Relaxed structures from a DFT study of the Si vacancy on Rh/Si-terminated MnP-type RhSi(010)

They can include metastable forms and reference structures, such as a clean host or a free molecule. Learned potentials proposed many of the starting structures, and made any amorphous part.

A slab (Rh48Si47), relaxed in r2SCAN with the first 32 atoms held:
95
Lattice="11.0889 6.3786 0 0 12.7571 0 0 0 23" pbc="T T F"
Si 1.019 2.826 6.5
Rh 2.784 4.481 6.5
Rh 0.011 5.087 6.5
Rh 5.556 5.087 6.5
Si 3.791 6.741 6.5
Si 9.336 6.741 6.5
Si 1.019 9.205 6.5
Si 6.563 9.205 6.5
Rh 2.784 10.86 6.5
Rh 8.328 10.86 6.5
Rh 0.011 11.465 6.5
Rh 5.556 11.465 6.5
Si 3.791 13.12 6.5
Si 9.336 13.12 6.5
Si 6.563 15.584 6.5
Rh 8.328 17.238 6.5
Rh 2.761 1.897 8.045
Si 4.525 3.552 8.045
Si 1.753 6.016 8.045
Si 7.298 6.016 8.045
Rh 5.533 7.671 8.045
Rh 11.077 7.67 8.045
Rh 2.761 8.276 8.045
Rh 8.305 8.276 8.045
Si 4.525 9.931 8.045
Si 10.07 9.931 8.045
Si 1.753 12.394 8.045
Si 7.298 12.394 8.045
Rh 5.533 14.049 8.045
Rh 11.077 14.049 8.045
Rh 8.305 14.655 8.045
Si 10.07 16.309 8.045
Si 1.028 2.835 9.61
Rh 2.801 4.485 9.593
Rh 0.032 5.082 9.553
Rh 5.571 5.086 9.594
Si 3.797 6.722 9.612
Si 9.331 6.742 9.612
Si 1.034 9.232 9.561
Si 6.565 9.203 9.617
Rh 2.808 10.872 9.575
Rh 8.342 10.857 9.597
Rh 0.016 11.465 9.595
Rh 5.578 11.459 9.582
Si 3.816 13.114 9.603
Si 9.336 13.098 9.587
Si 6.577 15.597 9.608
Rh 8.335 17.241 9.585
Rh 11.062 14.009 11.047
Rh 2.76 1.882 11.118
Si 4.529 3.558 11.141
Rh 5.506 7.652 11.14
Rh 11.064 7.675 11.123
Rh 2.75 8.309 11.079
Rh 8.28 8.284 11.122
Si 10.067 9.936 11.123
Si 1.754 12.429 11.104
Si 7.307 12.401 11.146
Rh 5.538 14.076 11.11
Rh 8.315 14.663 11.128
Si 10.028 16.322 11.138
Si 1.719 5.977 11.193
Si 7.292 5.998 11.162
Si 4.55 9.935 11.181
Si 1.03 9.259 12.506
Rh 2.821 10.872 12.588
Rh 0.025 11.5 12.633
Rh 5.67 11.524 12.635
Rh 2.869 4.41 12.66
Rh 0.005 4.958 12.703
Si 9.34 6.776 12.723
Si 9.498 13.139 12.744
Si 1.08 2.776 12.778
Rh 5.584 5.056 12.809
Si 3.777 6.679 12.755
Si 6.51 9.259 12.764
Rh 8.364 10.868 12.754
Si 3.824 13.09 12.758
Si 6.635 15.547 12.757
Rh 8.35 17.267 12.822
Rh 1.551 7.182 13.381
Rh 2.696 1.797 14.145
Si 4.473 3.369 14.101
Si 7.231 6.175 14.138
Rh 11.018 7.632 14.11
Rh 5.356 7.744 14.069
Rh 8.196 8.269 14.088
Si 3.221 8.801 14.056
Si 10.066 9.764 14.115
Si 7.335 12.528 14.079
Rh 5.512 14.031 14.101
Rh 8.391 14.659 14.078
Si 1.75 12.368 14.235
Si 10.028 16.305 14.28
Rh 1.229 10.052 14.679
